Relaxed structures from a DFT study of Al vacancy in Ru2Al3 (I4/mmm)

They can include metastable forms and reference structures, such as a clean host or a free molecule. Learned potentials proposed many of the starting structures, and made any amorphous part.

A periodic cell (Al74Ru50), relaxed in r2SCAN:
124
Lattice="-7.6927 -7.6927 -7.143 -7.6927 7.6927 -7.143 7.6927 -7.6927 -7.143" pbc="T T T"
Ru -6.126 -9.231 -19.904
Ru -9.225 -6.157 -19.919
Ru -6.137 -6.171 -19.896
Al -7.686 -7.698 -18.656
Al -6.12 -6.188 -17.065
Al -9.224 -3.084 -17.076
Al -6.151 -3.077 -17.06
Al -3.077 -3.075 -17.057
Al -3.077 -12.3 -17.038
Al -6.147 -9.231 -17.038
Al -3.077 -6.161 -17.038
Ru -4.588 -10.741 -15.795
Ru -4.587 -7.72 -15.795
Ru -7.681 -4.626 -15.81
Ru -4.616 -4.611 -15.801
Al -0.017 -12.29 -14.3
Al -3.077 -9.23 -14.308
Al -6.137 -6.171 -14.3
Al -0.017 -6.171 -14.3
Al -9.232 -6.139 -14.282
Al -3.077 -6.148 -14.28
Al -9.201 -3.107 -14.303
Al -6.169 -3.075 -14.282
Al -3.077 -3.077 -14.287
Al -15.371 0 -14.282
Al -6.169 0 -14.282
Ru -10.77 -1.538 -12.975
Ru -1.532 -10.775 -12.761
Ru 1.543 -10.775 -12.776
Ru -7.697 -7.686 -12.776
Ru -4.622 -7.686 -12.761
Ru -1.532 -7.686 -12.761
Ru 1.543 -7.686 -12.776
Ru -10.77 -4.587 -12.761
Ru -7.71 -4.598 -12.753
Ru -4.621 -4.611 -12.776
Ru -1.533 -4.611 -12.776
Ru 1.556 -4.598 -12.753
Ru -7.72 -1.538 -12.761
Ru -4.62 -1.538 -12.775
Ru -1.534 -1.538 -12.775
Ru -10.77 1.511 -12.76
Ru -7.71 1.522 -12.753
Ru -4.622 1.535 -12.776
Al 0.016 -12.323 -11.515
Al -3.077 -9.231 -11.507
Al 0.007 -9.231 -11.516
Al -9.237 -6.147 -11.513
Al -6.17 -6.138 -11.515
Al -3.077 -6.147 -11.516
Al 0.016 -6.138 -11.515
Al -6.161 -3.07 -11.513
Al -3.077 -3.076 -11.521
Al 0.007 -3.071 -11.513
Al -12.215 -2.983 -11.464
Al -9.325 -2.983 -11.464
Al -12.215 -0.093 -11.464
Al -9.325 -0.093 -11.463
Al -6.161 -0.005 -11.513
Al -3.077 0.001 -11.521
Al -4.623 -7.685 -9.933
Al -1.531 -7.685 -9.933
Al 1.542 -7.692 -9.917
Al 4.616 -7.693 -9.914
Al -7.727 -4.58 -9.922
Al -4.616 -4.612 -9.917
Al -1.538 -4.612 -9.917
Al 1.573 -4.581 -9.922
Al -7.7 -1.538 -9.895
Al -4.614 -1.538 -9.914
Al -1.54 -1.538 -9.914
Al -7.727 1.505 -9.922
Al -4.616 1.536 -9.917
Al -1.538 1.536 -9.917
Al -7.696 4.616 -9.917
Al -4.623 4.609 -9.933
Ru -3.077 -9.231 -8.708
Ru 0.002 -9.231 -8.664
Ru 3.077 -9.231 -8.654
Ru -3.077 -6.151 -8.664
Ru 3.077 -6.158 -8.658
Ru -6.166 -6.142 -8.667
Ru 0.012 -6.142 -8.667
Ru -6.15 -3.076 -8.658
Ru -3.077 -3.076 -8.654
Ru -0.004 -3.077 -8.658
Ru -9.26 -3.048 -8.652
Ru -9.259 -0.028 -8.652
Ru -6.15 0.001 -8.658
Ru -3.077 0.001 -8.654
Ru -0.004 0.001 -8.658
Ru -9.231 3.082 -8.658
Ru -6.166 3.066 -8.667
Ru -3.077 3.076 -8.664
Al -4.646 -7.661 -7.159
Al -1.508 -7.661 -7.159
Al 1.556 -4.598 -7.157
Al -4.646 4.586 -7.159
Al 4.616 -7.691 -7.144
Al -4.615 -4.63 -7.139
Al -1.54 -4.63 -7.139
Al 4.616 -4.621 -7.138
Al -7.686 -1.538 -7.137
Al -4.617 -1.538 -7.144
Al -1.537 -1.538 -7.144
Al 1.532 -1.538 -7.137
Al -4.615 1.554 -7.139
Al -7.678 4.617 -7.139
Ru -3.077 -3.081 -5.632
Ru -0.004 -3.082 -5.633
Ru 3.071 -3.083 -5.618
Ru -3.077 0.005 -5.632
Al -4.609 -4.622 -4.37
Al -1.545 -4.622 -4.37
Al 1.523 -4.631 -4.372
Al 4.616 -4.622 -4.374
Al -4.615 -1.538 -4.378
Al -1.539 -1.538 -4.378
Al 1.532 -1.538 -4.373
Al -4.61 1.546 -4.37
Al -0.003 0.001 -2.774
Ru -1.539 -1.538 -1.511
Ru 1.536 -1.538 -1.521
Ru -1.538 1.535 -1.515

A periodic cell (Al74Ru50), relaxed in r2SCAN:
124
Lattice="-7.6927 -7.6927 -7.143 -7.6927 7.6927 -7.143 7.6927 -7.6927 -7.143" pbc="T T T"
Ru -6.148 -9.231 -19.911
Ru -6.149 -6.159 -19.906
Al -6.144 -6.164 -17.051
Al -12.294 -3.061 -17.074
Al -9.247 -3.061 -17.073
Al -6.159 -3.072 -17.066
Al -3.077 -3.073 -17.056
Al -3.078 -12.303 -17.037
Al -6.15 -9.231 -17.037
Al -3.078 -6.159 -17.037
Al -3.077 -9.23 -16.937
Ru -4.628 -7.681 -15.767
Ru -10.77 -4.608 -15.807
Ru -7.698 -4.61 -15.811
Ru -4.619 -4.603 -15.802
Al -9.234 -6.144 -14.287
Al -6.182 -6.126 -14.287
Al -3.078 -6.14 -14.287
Al -9.228 -3.08 -14.287
Al -6.164 -3.074 -14.287
Al -3.077 -3.077 -14.287
Ru -1.528 -10.781 -12.807
Ru 1.551 -10.772 -12.772
Ru -4.628 -7.68 -12.807
Ru -1.527 -7.68 -12.807
Ru 1.551 -7.689 -12.773
Ru -10.77 -4.608 -12.768
Ru -7.699 -4.609 -12.763
Ru -4.619 -4.603 -12.772
Ru -1.536 -4.603 -12.773
Ru 1.544 -4.609 -12.763
Ru -10.77 -1.538 -12.786
Ru -7.7 -1.538 -12.768
Ru -4.619 -1.538 -12.774
Ru -1.536 -1.538 -12.774
Ru -10.77 1.532 -12.768
Ru -7.698 1.534 -12.763
Ru -4.619 1.527 -12.772
Ru -1.536 1.527 -12.772
Al -3.077 -9.23 -11.638
Al -3.077 -12.304 -11.537
Al -0.01 -12.297 -11.523
Al -6.15 -9.231 -11.537
Al -0.005 -9.231 -11.537
Al -6.145 -6.164 -11.523
Al -3.077 -6.158 -11.537
Al -0.01 -6.164 -11.523
Al -12.294 -3.061 -11.501
Al -9.247 -3.061 -11.501
Al -6.159 -3.072 -11.509
Al -3.077 -3.073 -11.518
Al 0.004 -3.073 -11.509
Al -12.294 -0.014 -11.501
Al -9.246 -0.014 -11.501
Al -6.159 -0.004 -11.509
Al -3.077 -0.003 -11.518
Al 0.004 -0.003 -11.509
Al -4.601 -7.707 -9.93
Al -1.554 -7.707 -9.93
Al 1.534 -7.696 -9.922
Al 4.615 -7.696 -9.913
Al -7.704 -4.604 -9.908
Al -4.612 -4.62 -9.922
Al -1.543 -4.62 -9.922
Al 1.549 -4.604 -9.908
Al -7.698 -1.538 -9.894
Al -4.612 -1.538 -9.913
Al -1.542 -1.538 -9.913
Al -7.704 1.528 -9.908
Al -4.612 1.543 -9.922
Al -1.543 1.544 -9.922
Al -7.689 4.62 -9.923
Ru -6.148 -9.231 -8.664
Ru -0.007 -9.231 -8.663
Ru 3.074 -9.231 -8.657
Ru -6.149 -6.159 -8.668
Ru -3.077 -6.16 -8.663
Ru -0.005 -6.159 -8.669
Ru 3.074 -6.166 -8.658
Ru -6.142 -3.08 -8.659
Ru -3.077 -3.08 -8.657
Ru -0.013 -3.08 -8.658
Ru -6.142 0.004 -8.658
Ru -3.077 0.004 -8.657
Ru -0.013 0.004 -8.658
Ru -9.228 3.09 -8.658
Ru -6.149 3.083 -8.669
Ru -3.078 -9.231 -8.646
Ru -9.221 -3.088 -8.624
Ru 3.066 -3.087 -8.624
Ru -9.22 0.012 -8.623
Al -7.683 -7.695 -7.144
Al -4.62 -7.689 -7.144
Al -1.535 -7.688 -7.145
Al 1.528 -7.695 -7.144
Al 4.615 -7.692 -7.144
Al -7.666 -4.642 -7.144
Al -4.613 -4.625 -7.144
Al -1.541 -4.625 -7.144
Al 1.511 -4.642 -7.144
Al 4.615 -4.628 -7.144
Al -7.68 -1.538 -7.144
Al -4.616 -1.538 -7.144
Al -1.539 -1.538 -7.144
Al 1.525 -1.538 -7.144
Al -4.613 1.549 -7.144
Al -7.665 1.567 -7.144
Al -7.683 4.619 -7.144
Al -4.62 4.613 -7.144
Ru 3.065 -3.088 -5.663
Ru -3.077 -3.08 -5.631
Ru -0.013 -3.08 -5.629
Ru -3.077 0.004 -5.631
Ru -0.013 0.004 -5.629
Al -4.612 -4.62 -4.366
Al -1.543 -4.62 -4.366
Al 1.548 -4.605 -4.38
Al -4.612 -1.538 -4.375
Al -1.543 -1.538 -4.375
Al -4.612 1.544 -4.366
Al -1.543 1.544 -4.366
Al 0.004 -0.003 -2.779
Ru -1.536 -1.538 -1.514
Ru -1.536 1.527 -1.515
